Relaxed point defects in Ag2HgSnSeS3 (Cm)

Each is one defect in a periodic cell, named by the atoms that it adds and removes. Nearby atoms may have rearranged, and its site needn't be the most stable one. Unless it was free, the lattice is the bulk crystal's, which may come from another functional.

Pd in place of one Ag atom (Ag11Hg6PdS18Se6Sn6, charge +1), loosely relaxed in r2SCAN+rVV10:
48
Lattice="8.2062 -4.0473 -5.9861 -8.2904 4.0473 -5.9956 8.2483 8.0946 0.0047" pbc="T T T"
S 6.269 6.157 -10.57
S 1.916 2.22 -10.545
Hg 1.888 0.032 -9.055
Hg 5.909 4.078 -9.129
Sn 6.105 8.079 -9.085
Sn 1.855 4.17 -9.032
S 8.119 3.925 -7.673
S -0.125 4.138 -7.662
S 4.126 8.114 -7.698
S 4.124 -0.047 -7.646
Se -4.35 4.022 -7.541
Se 3.862 4.023 -7.473
Se 12.062 4.124 -7.426
Se 8.061 8.086 -7.432
Se -0.165 8.226 -7.41
Se 8.215 -0.225 -7.33
Pd 8.751 -2.416 -6.275
Ag 0.168 10.597 -6.115
Ag 4.21 1.819 -5.987
Ag 12.503 1.903 -5.993
Ag 8.322 2.136 -5.978
Ag 0.064 2.26 -6.028
Ag 8.315 5.82 -6.049
Ag 4.182 6.26 -6.003
Ag 4.146 9.948 -5.977
Ag -0.018 5.954 -5.944
Ag -4.164 6.123 -5.913
Ag 4.32 -1.779 -5.839
S 6.451 -2.212 -4.644
S 2.091 1.996 -4.588
S 10.384 1.994 -4.555
S -2.027 2.084 -4.584
S 6.233 5.94 -4.563
S 2.079 6.181 -4.559
S 10.335 6.192 -4.594
S 2.044 10.042 -4.554
S 6.224 2.119 -4.528
S -2.09 5.892 -4.473
Hg 5.711 8.042 -3.259
Hg 6.003 -0.138 -3.215
Sn 1.964 0.05 -3.162
Hg 2.049 4.108 -3.068
Hg 10.171 4.102 -3.068
Sn 1.89 8.098 -3.071
Sn -2.085 3.933 -3.015
Sn 6.135 4.035 -3.037
S -0.14 0.15 -1.843
S 4.201 4.01 -1.591

Pd in place of one Ag atom (Ag11Hg6PdS18Se6Sn6, charge +3), relaxed in r2SCAN+rVV10:
48
Lattice="8.2062 -4.0473 -5.9861 -8.2904 4.0473 -5.9956 8.2483 8.0946 0.0047" pbc="T T T"
S 6.415 6.292 -10.53
S 0.524 2.086 -10.347
S -1.55 2.128 -10.15
Hg 5.817 4.208 -9.146
Sn 1.622 4.162 -9.024
Sn 6.225 8.06 -8.88
Hg 1.848 -0.487 -8.756
Hg -2.374 4.367 -8.62
S 4.132 0.257 -7.768
S 8.072 3.906 -7.714
S 4.143 8.097 -7.698
Se 3.734 3.937 -7.593
Se 12.08 3.937 -7.518
Se -0.118 8.361 -7.467
Se 8.149 -0.234 -7.377
S -0.123 4.311 -7.391
Se -4.586 3.964 -7.331
Se 8.111 8.046 -7.174
Ag 3.767 -1.78 -6.524
Ag -3.629 6.143 -6.274
Ag 0.235 10.745 -6.251
Ag 4.159 6.142 -6.123
Ag 8.345 2.155 -6.017
Ag 0.182 2.309 -5.973
Ag 8.515 5.629 -5.969
Ag 4.42 1.931 -5.921
Ag 0.002 6.299 -5.857
Ag 4.144 9.807 -5.892
Ag 12.637 1.84 -5.828
S -1.992 2.1 -4.651
S 6.249 5.901 -4.732
S 10.392 1.879 -4.617
S 2.245 1.983 -4.622
S 2.136 6.082 -4.583
S 10.557 6.059 -4.575
S 1.997 9.948 -4.586
S 6.342 2.109 -4.412
S -2.038 5.997 -4.444
Hg 5.606 8.01 -3.464
Sn 2.041 -0.006 -3.286
Hg 10.191 3.939 -3.09
Sn -2.082 3.958 -3.111
Hg 2.024 4.023 -3.052
Sn 6.159 4.139 -3.077
Sn 1.845 7.967 -3.111
S 8.109 8.125 -2.15
S 4.226 4.117 -1.614
Pd 0.365 1.534 -0.578

Pd in place of one Ag atom (Ag11Hg6PdS18Se6Sn6, atomic moments summing to 0.8 μB), loosely relaxed in r2SCAN+rVV10:
48
Lattice="8.2062 -4.0473 -5.9861 -8.2904 4.0473 -5.9956 8.2483 8.0946 0.0047" pbc="T T T"
S 1.854 2.026 -10.59
S 6.178 6.215 -10.572
Sn 1.911 3.99 -9.098
Hg 6.038 4.102 -9.091
Sn 6.103 8.128 -9.074
Hg 1.909 -0.052 -9.013
S 4.11 -0.007 -7.66
S 8.232 4.016 -7.674
S 4.099 8.076 -7.719
S -0.017 4.078 -7.641
Se 7.993 -0.132 -7.451
Se -4.345 4.026 -7.462
Se 12.202 4.046 -7.466
Se 3.922 4.062 -7.515
Se -0.2 8.153 -7.478
Se 8.047 8.077 -7.433
Ag 8.279 2.114 -6.051
Ag 12.413 1.821 -5.969
Ag 4.197 1.876 -6.013
Ag 0.047 2.218 -5.967
Ag 8.316 5.838 -5.957
Ag 0.015 5.951 -5.963
Ag 4.179 6.268 -5.977
Ag 4.143 9.877 -6.002
Ag 0.06 10.396 -6.02
Pd 8.187 -2.25 -5.92
Ag 4.263 -1.851 -5.943
Ag -4.217 6.239 -5.946
S 2.112 1.936 -4.579
S 10.301 1.877 -4.58
S -2.07 2.142 -4.585
S 6.217 2.14 -4.559
S -2.114 6.021 -4.604
S 10.383 6.13 -4.585
S 2.078 6.152 -4.557
S 2.072 10.005 -4.558
S 6.311 -2.026 -4.525
S 6.214 5.996 -4.549
Sn 2.015 -0.013 -3.136
Hg 1.883 4.039 -3.059
Hg 10.161 3.987 -3.106
Sn -2.151 4.085 -3.119
Sn 6.094 4.06 -3.077
Sn 2.005 8.083 -3.081
Hg 6.12 8.133 -3.065
Hg 6.054 0.087 -3.004
S 0.094 0.119 -1.665
S 4.121 4.03 -1.679

Pd in place of one Ag atom (Ag11Hg6PdS18Se6Sn6, charge +2, atomic moments summing to 0.8 μB), relaxed in r2SCAN+rVV10:
48
Lattice="8.2062 -4.0473 -5.9861 -8.2904 4.0473 -5.9956 8.2483 8.0946 0.0047" pbc="T T T"
S 1.876 2.12 -10.615
S 6.202 6.166 -10.577
Sn 1.922 4.065 -9.085
Hg 6.033 4.064 -9.073
Sn 6.13 8.086 -9.088
Hg 1.941 -0.008 -9.047
S 4.138 -0.001 -7.66
S 8.231 3.983 -7.667
S -0.022 4.091 -7.65
S 4.139 8.104 -7.705
Se -4.32 4.031 -7.508
Se 3.929 4.056 -7.506
Se 12.184 4.056 -7.477
Se 8.089 8.088 -7.46
Se -0.169 8.178 -7.461
Se 8.109 -0.148 -7.397
Ag 0.041 10.476 -6.062
Pd 8.276 -2.313 -6.033
Ag 12.441 1.848 -5.978
Ag 4.22 1.872 -6
Ag 8.311 2.149 -5.999
Ag 0.054 2.225 -5.986
Ag 0.013 5.943 -5.97
Ag 8.314 5.851 -5.993
Ag 4.166 6.268 -5.995
Ag 4.129 9.919 -5.99
Ag 4.237 -1.84 -5.95
Ag -4.162 6.177 -5.919
S 6.333 -2.099 -4.617
S 10.344 1.938 -4.579
S 2.112 1.979 -4.612
S -2.051 2.101 -4.612
S 6.226 2.106 -4.556
S 6.213 5.949 -4.596
S -2.083 5.96 -4.555
S 2.073 6.151 -4.567
S 10.37 6.152 -4.596
S 2.05 10.031 -4.585
Sn 2.034 0.03 -3.173
Hg 5.991 8.06 -3.157
Hg 6.083 -0.017 -3.065
Sn -2.109 3.996 -3.094
Sn 6.132 4.036 -3.075
Hg 10.197 4.036 -3.067
Sn 1.989 8.098 -3.101
Hg 2.009 4.061 -3.049
S 0.021 0.123 -1.761
S 4.185 4.01 -1.631

Pd in place of one Ag atom (Ag23Hg12PdS36Se12Sn12, charge -1), relaxed in r2SCAN+rVV10:
96
Lattice="12.4146 0 5.9979 -0.0842 -8.0946 -11.9817 -0.0842 8.0946 -11.9817" pbc="T T T"
Hg 1.623 0.092 -21.273
S 3.903 0.005 -19.743
Se 7.954 0.031 -19.449
Ag -0.025 -2.247 -17.955
Ag 4.031 -1.777 -17.993
Ag 4.062 1.774 -17.982
Ag -0.029 2.217 -17.991
S 6.091 -2.103 -16.571
S 6.113 2.14 -16.556
S 1.986 -1.951 -16.484
S 1.978 1.915 -16.509
Hg 5.936 0.007 -15.104
Hg 1.813 4.07 -15.081
Hg 1.728 -4.02 -14.952
Sn 1.881 -0.008 -15.032
Sn 10.115 0 -15.031
S 4.05 -4.007 -13.691
S 4.034 4.044 -13.674
S -0.066 -0.088 -13.602
S 8.136 0.021 -13.644
Se 7.989 -4.04 -13.453
Se 12.126 -0.024 -13.451
Se 8.001 4.093 -13.468
Se 3.883 0.017 -13.448
Ag 0.034 -2.183 -12.195
Ag 0.014 1.878 -12.066
Ag 4.216 -5.804 -11.995
Ag 8.25 -1.832 -11.951
Ag 8.294 1.894 -11.97
Ag 4.144 5.888 -11.991
Ag 4.086 -2.214 -11.948
Ag 4.115 2.233 -11.94
Ag -0.023 6.373 -11.838
Pd 0.087 -6.656 -11.725
S 2.047 -5.887 -10.678
S 1.987 -2.099 -10.553
S 6.175 1.924 -10.551
S 6.186 -6.17 -10.524
S 10.296 -2.072 -10.517
S 6.146 -1.924 -10.541
S 2.013 2.138 -10.549
S 10.312 2.148 -10.509
S 2.067 5.942 -10.542
S 6.17 6.182 -10.539
Sn 1.943 -4.049 -9.09
Hg 6.012 -4.046 -9.054
Hg 1.826 0.007 -9.111
Sn 6.058 0.001 -9.068
Hg 5.989 4.048 -9.098
Sn 10.198 4.09 -9.051
Sn 10.224 -4.01 -9.021
Hg 10.143 0.048 -9.024
Sn 1.942 4.045 -9.049
S 8.211 -4.023 -7.657
S 4.068 0.012 -7.709
S -0.032 4.016 -7.664
S 8.211 4.05 -7.681
Se 3.931 4.05 -7.45
Se 12.132 -4.484 -7.356
Se 3.924 -4.043 -7.449
Se 8.031 0.01 -7.446
Se 12.171 4.146 -7.427
Ag 8.337 -5.863 -5.956
Ag 0.031 -2.249 -6.035
Ag 4.175 -1.8 -5.996
Ag 4.16 1.812 -5.983
Ag 8.323 2.234 -5.965
Ag 8.284 5.908 -6.007
Ag 8.352 -2.198 -5.936
Ag 0.052 2.242 -5.873
S 10.414 -6.229 -4.592
S 6.206 -2.117 -4.563
S 2.07 -1.924 -4.581
S 10.42 -1.937 -4.578
S 10.363 1.901 -4.567
S 6.208 2.143 -4.561
S 2.106 1.939 -4.511
S 10.269 6.137 -4.494
Hg 10.12 -4.102 -3.183
Sn 6.091 -4.04 -3.08
Sn 1.942 -0.009 -3.06
Hg 5.985 0.009 -3.113
Sn 10.258 -0.031 -3.09
Hg 10.169 3.98 -3.07
Sn 6.101 4.076 -3.095
S 8.248 -0.022 -1.751
S 12.359 -4.077 -1.732
S -0.002 0.047 -1.613
Se 3.952 0.031 -1.458
Se 12.205 0.036 -1.443
Ag 8.36 -1.772 0.024
Ag 8.309 1.778 -0.045
S 10.305 2.177 1.424
S 10.385 -2.087 1.451
Sn 6.112 0.003 2.94
Hg 10.263 0.068 2.927

One Se vacancy (Ag16Hg8S24Se7Sn8), relaxed in r2SCAN+rVV10:
63
Lattice="-8.2483 -8.0946 -0.0047 8.2483 -8.0946 0.0047 0.0842 24.2839 11.9817" pbc="T T T"
Ag -4.172 -10.309 0.005
Ag 4.225 -10.292 0.048
Ag -4.172 -5.878 0.005
Ag 4.225 -5.895 0.048
Ag 0.063 -14.322 0.09
Ag 0.035 -9.937 0.065
Ag 0.035 -6.25 0.065
Ag 0.063 -1.865 0.09
S 2.097 -10.265 1.49
S -2.086 -10.031 1.465
S -2.086 -6.156 1.465
S 2.097 -5.922 1.49
S 6.244 -6.263 1.566
S -6.162 -6.113 1.595
S 2.086 -1.979 1.6
S -2.005 -1.83 1.561
Hg 2.178 -8.094 2.938
Hg 6.132 -4.081 2.909
Hg -2.117 -4.012 2.904
Sn 6.077 0.001 2.948
Sn 2.037 -3.982 2.969
Sn 2.037 3.984 2.969
Sn -1.749 0.001 3.227
Hg 1.684 0.001 3.372
S 0.068 -3.815 4.391
S -3.92 0.001 4.381
S 4.141 0.001 4.426
S 0.068 3.818 4.391
Se -0.08 8.096 4.443
Se -4.214 4.03 4.538
Se 4.034 4.067 4.542
Ag 0.064 -1.401 5.368
Ag 0.064 1.403 5.368
Ag 0.023 5.846 5.882
Ag 0.023 10.346 5.882
Ag -4.038 1.82 6.11
Ag 4.152 1.894 6.125
Ag -4.096 6.203 6.12
Ag 4.21 6.277 6.115
S 1.9 1.876 7.275
S -1.845 2.088 7.305
S 6.403 6.009 7.31
S -6.349 6.22 7.27
S -1.989 5.978 7.437
S 2.064 6.164 7.404
S 2.064 10.027 7.404
S -1.989 10.214 7.437
Sn -1.999 3.994 8.844
Hg 2.032 3.993 8.825
Sn -6.265 8.096 8.825
Hg 6.153 8.096 8.831
Sn -1.999 12.198 8.844
Hg 2.032 12.199 8.825
Sn 2.036 8.096 8.886
Hg -2.068 8.096 8.959
S -4.005 12.131 10.24
S 4.243 12.155 10.245
S 0.071 16.19 10.317
S 0.109 8.096 10.352
Se -4.183 16.19 10.44
Se 3.978 16.19 10.44
Se -0.042 12.146 10.49
Se -0.042 20.235 10.49
